Relaxed structures: P63/mmc AgCoO2(10-10) on I-42d CuInS2(101)

2 cells of AgCoO2(10-10) on 2 of CuInS2(101), with [1-210] along [010]; the film is strained by +1.2% and −3.7% in the plane and +1.2% along its normal. The learned potential PET-MAD placed the film on the substrate, for up to three pairs of terminations. DFT then relaxed up to 6 Å on each side of the interface, with the rest of the substrate held and the rest of the film rigid, and the same atoms of each slab alone.

The interface (36 Ag, 36 Co, 20 Cu, 20 In, 72 O and 40 S atoms), relaxed in r2SCAN+rVV10:
224
Lattice="5.4971 0 0 0 12.3887 0 0 0 60.48" pbc="T T F"
S 1.465 2.058 6.836
S 4.213 8.253 6.836
Cu 5.491 0.662 7.473
Cu 2.743 6.857 7.473
Cu 0.31 3.42 8.124
Cu 3.058 9.614 8.124
S 1.242 5.568 8.303
S 3.99 11.762 8.303
In 2.645 1.441 8.884
In 5.393 7.635 8.884
S 4.224 3.237 9.668
S 1.476 9.432 9.668
In 2.75 5.154 10.252
In 0.001 11.348 10.252
S 1.394 0.859 10.991
S 4.143 7.053 10.991
Cu 0.013 2.629 11.474
Cu 2.761 8.823 11.474
S 1.215 4.486 12.086
S 3.963 10.68 12.086
Cu 2.748 0.145 12.702
Cu 0 6.339 12.702
S 4.123 1.927 13.174
S 1.374 8.122 13.174
In 2.748 3.852 13.933
In 0 10.046 13.933
S 4.282 5.705 14.549
S 1.534 11.899 14.549
In 0 1.364 15.165
In 2.748 7.559 15.165
S 1.374 3.289 15.924
S 4.123 9.483 15.924
Cu 0 5.071 16.396
Cu 2.748 11.266 16.396
S 3.963 0.73 17.012
S 1.215 6.925 17.012
Cu 2.748 2.584 17.628
Cu 0 8.778 17.628
S 4.123 4.367 18.101
S 1.374 10.561 18.101
In 0 0.097 18.86
In 2.748 6.291 18.86
S 1.534 1.95 19.475
S 4.282 8.144 19.475
In 0 3.803 20.091
In 2.748 9.998 20.091
S 1.374 5.728 20.85
S 4.123 11.922 20.85
Cu 2.748 1.316 21.323
Cu 0 7.51 21.323
S 3.963 3.17 21.938
S 1.215 9.364 21.938
Cu 2.748 5.023 22.554
Cu 0 11.217 22.554
S 1.374 0.611 23.027
S 4.123 6.806 23.027
In 0 2.536 23.786
In 2.748 8.73 23.786
S 1.534 4.389 24.402
S 4.282 10.584 24.402
In 2.748 0.048 25.017
In 0 6.243 25.017
S 4.079 2.014 25.752
S 1.419 8.104 25.824
Cu 5.451 9.847 26.244
Cu 2.686 3.78 26.332
S 1.16 11.78 26.689
S 3.998 5.556 26.992
Cu 0.056 1.301 27.353
Cu 2.593 7.267 27.687
S 4.116 9.015 27.961
S 1.304 3.087 28.07
In 3 11.169 28.281
In 5.361 4.921 29.022
S 4.309 0.629 29.152
S 1.459 6.759 29.657
S 1.156 11.079 29.839
In 2.694 2.25 29.943
In 0.216 8.867 29.886
S 3.926 4.177 31.019
O 2.548 1.45 31.93
Ag 2.562 11.581 31.888
Ag 5.261 11.698 31.882
O 5.342 1.45 32.031
O 5.259 9.362 31.956
O 2.567 9.389 32.077
Co 3.972 2.41 32.78
Co 1.175 2.289 32.882
Co 1.19 8.511 32.869
Co 3.9 8.499 32.871
Ag 2.553 5.412 33.528
Ag 5.308 5.392 33.555
O 5.302 7.473 33.649
O 2.562 3.325 33.675
O 5.33 3.301 33.706
O 2.538 7.502 33.678
O 3.928 1.371 34.395
Ag 1.171 11.587 34.362
Ag 3.921 11.608 34.358
O 1.199 1.351 34.46
O 1.164 9.434 34.463
O 3.933 9.43 34.461
Co 2.568 2.315 35.29
Co 5.305 2.3 35.304
Co 2.549 8.474 35.312
Co 5.298 8.459 35.298
Ag 1.181 5.378 36.094
Ag 3.927 5.38 36.094
O 1.178 7.499 36.145
O 3.923 7.499 36.143
O 1.183 3.261 36.157
O 3.936 3.265 36.152
O 2.558 1.309 36.921
O 5.301 1.302 36.93
O 5.303 9.45 36.923
O 2.555 9.457 36.932
Ag 2.553 11.58 36.901
Ag 5.299 11.572 36.901
Co 1.18 2.281 37.779
Co 3.928 2.281 37.779
Co 1.181 8.474 37.772
Co 3.93 8.474 37.772
O 2.554 3.245 38.633
O 5.302 3.245 38.633
Ag 2.554 5.378 38.62
Ag 5.303 5.378 38.62
O 2.555 7.511 38.627
O 5.304 7.511 38.627
O 1.18 1.317 39.427
O 3.929 1.317 39.427
O 1.181 9.438 39.419
O 3.929 9.438 39.419
Ag 1.18 11.572 39.431
Ag 3.928 11.572 39.431
Co 2.554 2.281 40.281
Co 5.302 2.281 40.281
Co 2.556 8.474 40.273
Co 5.304 8.474 40.273
O 1.179 3.245 41.134
O 3.928 3.245 41.134
Ag 1.18 5.378 41.122
Ag 3.929 5.378 41.122
O 1.181 7.511 41.128
O 3.929 7.511 41.128
O 2.554 1.317 41.928
O 5.303 1.317 41.928
O 2.555 9.438 41.92
O 5.304 9.438 41.92
Ag 2.554 11.572 41.932
Ag 5.303 11.572 41.932
Co 1.18 2.281 42.782
Co 3.928 2.281 42.782
Co 1.181 8.474 42.775
Co 3.93 8.474 42.775
O 2.554 3.245 43.635
O 5.302 3.245 43.635
Ag 2.554 5.378 43.623
Ag 5.303 5.378 43.623
O 2.555 7.511 43.629
O 5.304 7.511 43.629
O 1.18 1.317 44.43
O 3.929 1.317 44.43
O 1.181 9.438 44.421
O 3.929 9.438 44.421
Ag 1.18 11.572 44.434
Ag 3.928 11.572 44.434
Co 2.554 2.281 45.283
Co 5.302 2.281 45.283
Co 2.556 8.474 45.276
Co 5.304 8.474 45.276
O 1.179 3.245 46.137
O 3.928 3.245 46.137
Ag 1.18 5.378 46.124
Ag 3.929 5.378 46.124
O 1.181 7.511 46.131
O 3.929 7.511 46.131
O 2.554 1.317 46.931
O 5.303 1.317 46.931
O 2.555 9.438 46.922
O 5.304 9.438 46.922
Ag 2.554 11.572 46.935
Ag 5.303 11.572 46.935
Co 1.18 2.281 47.784
Co 3.928 2.281 47.784
Co 1.181 8.474 47.777
Co 3.93 8.474 47.777
O 2.554 3.24 48.638
O 5.303 3.24 48.638
Ag 2.555 5.379 48.631
Ag 5.303 5.379 48.631
O 2.557 7.517 48.633
O 5.305 7.517 48.633
O 1.181 1.299 49.419
O 3.93 1.299 49.419
O 1.183 9.458 49.41
O 3.932 9.458 49.41
Ag 1.181 11.573 49.454
Ag 3.93 11.573 49.454
Co 2.554 2.251 50.267
Co 5.302 2.251 50.267
Co 2.557 8.509 50.261
Co 5.305 8.509 50.261
O 1.18 3.224 51.083
O 3.929 3.224 51.083
Ag 1.181 5.382 51.122
Ag 3.929 5.382 51.122
O 1.183 7.54 51.08
O 3.932 7.54 51.08
O 2.559 9.452 51.949
O 5.308 9.452 51.949
O 2.552 1.311 51.957
O 5.3 1.311 51.957
Ag 2.555 11.576 51.991
Ag 5.304 11.576 51.991
Co 1.178 2.412 52.731
Co 3.927 2.412 52.731
Co 1.185 8.353 52.726
Co 3.933 8.353 52.726
O 2.552 3.291 53.547
O 5.3 3.291 53.547
O 2.559 7.475 53.541
O 5.308 7.475 53.541
Ag 2.556 5.384 53.622
Ag 5.305 5.384 53.622

The strained slab of P63/mmc AgCoO2(10-10) alone (36 Ag, 36 Co and 72 O atoms), relaxed in r2SCAN+rVV10:
144
Lattice="5.4971 0 0 0 12.3887 0 0 0 35.84" pbc="T T F"
Ag 2.538 11.574 7.047
Ag 5.287 11.574 7.047
O 2.538 1.27 7.196
O 5.286 1.27 7.196
O 2.539 9.489 7.191
O 5.288 9.489 7.191
Co 1.164 2.161 7.998
Co 3.912 2.161 7.998
Co 1.165 8.597 7.992
Co 3.913 8.597 7.992
Ag 2.538 5.379 8.732
Ag 5.287 5.379 8.732
O 2.538 3.258 8.759
O 5.286 3.258 8.759
O 2.539 7.5 8.752
O 5.288 7.5 8.752
Ag 1.164 11.573 9.528
Ag 3.913 11.573 9.528
O 1.163 1.335 9.632
O 3.912 1.335 9.632
O 1.165 9.421 9.626
O 3.913 9.421 9.626
Co 2.538 2.309 10.442
Co 5.286 2.309 10.442
Co 2.539 8.447 10.436
Co 5.288 8.447 10.436
O 1.163 3.271 11.292
O 3.912 3.271 11.292
Ag 1.164 5.377 11.257
Ag 3.913 5.377 11.257
O 1.165 7.484 11.285
O 3.913 7.484 11.285
Ag 2.538 11.572 12.049
Ag 5.287 11.572 12.049
O 2.538 1.313 12.069
O 5.286 1.313 12.069
O 2.539 9.442 12.063
O 5.288 9.442 12.063
Co 1.163 2.28 12.921
Co 3.912 2.28 12.921
Co 1.165 8.474 12.914
Co 3.913 8.474 12.914
O 2.537 3.244 13.775
O 5.286 3.244 13.775
Ag 2.538 5.377 13.762
Ag 5.287 5.377 13.762
O 2.539 7.511 13.769
O 5.287 7.511 13.769
O 1.164 1.316 14.569
O 3.912 1.316 14.569
O 1.165 9.438 14.561
O 3.913 9.438 14.561
Ag 1.164 11.571 14.573
Ag 3.912 11.571 14.573
Co 2.538 2.28 15.423
Co 5.286 2.28 15.423
Co 2.539 8.474 15.415
Co 5.288 8.474 15.415
O 1.163 3.244 16.276
O 3.912 3.244 16.276
Ag 1.164 5.377 16.264
Ag 3.912 5.377 16.264
O 1.165 7.511 16.27
O 3.913 7.511 16.27
O 2.538 1.316 17.07
O 5.287 1.316 17.07
O 2.539 9.438 17.062
O 5.287 9.438 17.062
Ag 2.538 11.571 17.074
Ag 5.286 11.571 17.074
Co 1.163 2.28 17.924
Co 3.912 2.28 17.924
Co 1.165 8.474 17.916
Co 3.913 8.474 17.916
O 2.537 3.244 18.777
O 5.286 3.244 18.777
Ag 2.538 5.377 18.765
Ag 5.287 5.377 18.765
O 2.539 7.511 18.771
O 5.287 7.511 18.771
O 1.164 1.316 19.571
O 3.912 1.316 19.571
O 1.165 9.438 19.563
O 3.913 9.438 19.563
Ag 1.164 11.571 19.576
Ag 3.912 11.571 19.576
Co 2.538 2.28 20.425
Co 5.286 2.28 20.425
Co 2.539 8.474 20.418
Co 5.288 8.474 20.418
O 1.163 3.244 21.278
O 3.912 3.244 21.278
Ag 1.164 5.377 21.266
Ag 3.912 5.377 21.266
O 1.165 7.511 21.272
O 3.913 7.511 21.272
O 2.538 1.316 22.073
O 5.287 1.316 22.073
O 2.539 9.438 22.064
O 5.287 9.438 22.064
Ag 2.538 11.571 22.077
Ag 5.286 11.571 22.077
Co 1.163 2.28 22.926
Co 3.912 2.28 22.926
Co 1.165 8.474 22.919
Co 3.913 8.474 22.919
O 2.538 3.239 23.78
O 5.287 3.239 23.78
Ag 2.538 5.378 23.773
Ag 5.287 5.378 23.773
O 2.54 7.517 23.775
O 5.289 7.517 23.775
O 1.165 1.298 24.561
O 3.913 1.298 24.561
O 1.167 9.457 24.552
O 3.915 9.457 24.552
Ag 1.165 11.573 24.596
Ag 3.913 11.573 24.596
Co 2.537 2.251 25.409
Co 5.286 2.251 25.409
Co 2.54 8.509 25.403
Co 5.289 8.509 25.403
O 1.164 3.223 26.224
O 3.913 3.223 26.224
O 1.167 7.539 26.222
O 3.915 7.539 26.222
Ag 1.165 5.381 26.264
Ag 3.913 5.381 26.264
O 2.535 1.31 27.099
O 5.284 1.31 27.099
O 2.543 9.451 27.091
O 5.292 9.451 27.091
Ag 2.539 11.575 27.133
Ag 5.288 11.575 27.133
Co 1.162 2.411 27.873
Co 3.91 2.411 27.873
Co 1.169 8.353 27.868
Co 3.917 8.353 27.868
O 2.535 3.291 28.689
O 5.284 3.291 28.689
O 2.543 7.474 28.683
O 5.291 7.474 28.683
Ag 2.54 5.384 28.764
Ag 5.288 5.384 28.764

The interface (36 Ag, 36 Co, 20 Cu, 20 In, 72 O and 40 S atoms), relaxed in r2SCAN+rVV10:
224
Lattice="5.4971 0 0 0 12.3887 0 0 0 60.48" pbc="T T F"
S 1.353 5.666 6.655
S 4.101 11.86 6.655
In 3.139 1.217 7.94
S 4.359 3.288 7.856
In 0.39 7.411 7.94
S 1.611 9.483 7.856
In 2.766 5.019 8.52
In 0.017 11.214 8.52
S 1.266 0.827 9.438
S 4.014 7.021 9.438
Cu 5.394 2.672 9.795
Cu 2.646 8.867 9.795
S 1.237 4.461 10.44
S 3.985 10.655 10.44
Cu 2.767 0.115 11.042
Cu 0.018 6.309 11.042
S 4.109 1.922 11.551
S 1.361 8.117 11.551
In 2.748 3.852 12.299
In 0 10.046 12.299
S 4.282 5.705 12.915
S 1.534 11.899 12.915
In 0 1.364 13.531
In 2.748 7.559 13.531
S 1.374 3.289 14.29
S 4.123 9.483 14.29
Cu 0 5.071 14.762
Cu 2.748 11.266 14.762
S 3.963 0.73 15.378
S 1.215 6.925 15.378
Cu 2.748 2.584 15.994
Cu 0 8.778 15.994
S 4.123 4.367 16.467
S 1.374 10.561 16.467
In 0 0.097 17.226
In 2.748 6.291 17.226
S 1.534 1.95 17.841
S 4.282 8.144 17.841
In 0 3.803 18.457
In 2.748 9.998 18.457
S 1.374 5.728 19.216
S 4.123 11.922 19.216
Cu 2.748 1.316 19.689
Cu 0 7.51 19.689
S 3.963 3.17 20.305
S 1.215 9.364 20.305
Cu 2.748 5.023 20.92
Cu 0 11.217 20.92
S 1.374 0.611 21.393
S 4.123 6.806 21.393
In 0 2.536 22.152
In 2.748 8.73 22.152
S 1.534 4.389 22.768
S 4.282 10.584 22.768
In 2.748 0.048 23.383
In 0 6.243 23.383
S 4.123 1.972 24.142
S 1.374 8.167 24.142
Cu 2.748 3.755 24.615
Cu 0 9.95 24.615
S 3.963 5.609 25.231
S 1.215 11.803 25.231
Cu 0.009 1.272 25.831
Cu 2.763 7.49 25.865
S 1.362 3.071 26.267
S 4.184 9.23 26.394
In 0.054 5.01 27.055
In 2.708 11.094 27.072
S 4.225 0.599 27.611
S 1.498 6.916 27.728
In 2.811 2.55 28.23
In 5.367 8.652 28.549
Cu 0.332 0.049 29.026
S 4.062 4.592 29.025
S 1.429 10.53 29.135
Cu 3.072 6.641 29.279
S 1.216 1.874 29.895
Cu 5.254 3.561 30.493
S 4.087 8.094 30.6
Cu 2.981 9.98 30.796
Ag 2.686 1.119 31.962
Ag 5.413 1 32.086
O 2.698 11.324 32.138
O 5.43 11.297 32.174
O 5.451 3.189 32.333
O 2.738 3.26 32.297
Co 4.062 10.441 33.021
Co 1.298 10.466 33.035
Co 1.365 4.15 33.08
Co 4.091 4.167 33.074
Ag 2.703 7.34 33.74
Ag 5.452 7.336 33.722
O 2.716 5.238 33.821
O 5.477 5.235 33.823
O 5.44 9.439 33.847
O 2.682 9.438 33.851
Ag 1.328 1.155 34.542
Ag 4.061 1.154 34.543
O 1.329 11.392 34.632
O 4.074 11.392 34.629
O 1.336 3.307 34.703
O 4.085 3.311 34.699
Co 2.711 4.293 35.506
Co 5.46 4.294 35.503
Co 2.701 10.438 35.481
Co 5.448 10.44 35.484
O 1.335 5.268 36.339
O 4.084 5.268 36.336
Ag 1.33 7.378 36.286
Ag 4.081 7.378 36.286
O 1.327 9.488 36.342
O 4.076 9.489 36.34
Ag 2.704 1.186 37.089
Ag 5.451 1.186 37.085
O 2.706 3.313 37.128
O 5.454 3.312 37.129
O 2.706 11.451 37.104
O 5.455 11.451 37.103
Co 1.331 4.289 37.97
Co 4.079 4.289 37.97
Co 1.332 10.482 37.963
Co 4.081 10.482 37.963
O 2.705 5.253 38.823
O 5.453 5.253 38.823
Ag 2.705 7.386 38.811
Ag 5.454 7.386 38.811
O 2.706 9.519 38.817
O 5.455 9.519 38.817
Ag 1.331 1.191 39.622
Ag 4.08 1.191 39.622
O 1.331 3.325 39.618
O 4.08 3.325 39.618
O 1.332 11.447 39.61
O 4.08 11.447 39.61
Co 2.705 4.289 40.471
Co 5.454 4.289 40.471
Co 2.707 10.482 40.464
Co 5.455 10.482 40.464
O 1.331 5.253 41.325
O 4.079 5.253 41.325
Ag 1.331 7.386 41.312
Ag 4.08 7.386 41.312
O 1.332 9.519 41.319
O 4.081 9.519 41.319
Ag 2.705 1.191 42.123
Ag 5.454 1.191 42.123
O 2.705 3.325 42.119
O 5.454 3.325 42.119
O 2.706 11.447 42.111
O 5.455 11.447 42.111
Co 1.331 4.289 42.972
Co 4.079 4.289 42.972
Co 1.332 10.482 42.965
Co 4.081 10.482 42.965
O 2.705 5.253 43.826
O 5.453 5.253 43.826
Ag 2.705 7.386 43.813
Ag 5.454 7.386 43.813
O 2.706 9.519 43.82
O 5.455 9.519 43.82
Ag 1.331 1.191 44.624
Ag 4.08 1.191 44.624
O 1.331 3.325 44.62
O 4.08 3.325 44.62
O 1.332 11.447 44.612
O 4.08 11.447 44.612
Co 2.705 4.289 45.474
Co 5.454 4.289 45.474
Co 2.707 10.482 45.466
Co 5.455 10.482 45.466
O 1.331 5.253 46.327
O 4.079 5.253 46.327
Ag 1.331 7.386 46.315
Ag 4.08 7.386 46.315
O 1.332 9.519 46.321
O 4.081 9.519 46.321
Ag 2.705 1.191 47.125
Ag 5.454 1.191 47.125
O 2.705 3.325 47.121
O 5.454 3.325 47.121
O 2.706 11.447 47.113
O 5.455 11.447 47.113
Co 1.331 4.289 47.975
Co 4.079 4.289 47.975
Co 1.332 10.482 47.967
Co 4.081 10.482 47.967
O 2.706 5.247 48.829
O 5.454 5.247 48.829
Ag 2.706 7.387 48.821
Ag 5.454 7.387 48.821
O 2.708 9.525 48.823
O 5.456 9.525 48.823
Ag 1.332 1.193 49.645
Ag 4.081 1.193 49.645
O 1.332 3.307 49.609
O 4.081 3.307 49.609
O 1.334 11.466 49.6
O 4.083 11.466 49.6
Co 2.705 4.259 50.458
Co 5.453 4.259 50.458
Co 2.708 10.517 50.451
Co 5.456 10.517 50.451
O 1.331 5.232 51.273
O 4.08 5.232 51.273
Ag 1.332 7.39 51.312
Ag 4.08 7.39 51.312
O 1.334 9.548 51.271
O 4.083 9.548 51.271
O 2.703 3.319 52.148
O 5.451 3.319 52.148
O 2.711 11.46 52.14
O 5.459 11.46 52.14
Ag 2.707 1.195 52.182
Ag 5.455 1.195 52.182
Co 1.329 4.419 52.922
Co 4.078 4.419 52.922
Co 1.336 10.361 52.916
Co 4.085 10.361 52.916
O 2.703 5.299 53.737
O 5.451 5.299 53.737
O 2.71 9.483 53.732
O 5.459 9.483 53.732
Ag 2.707 7.392 53.813
Ag 5.456 7.392 53.813
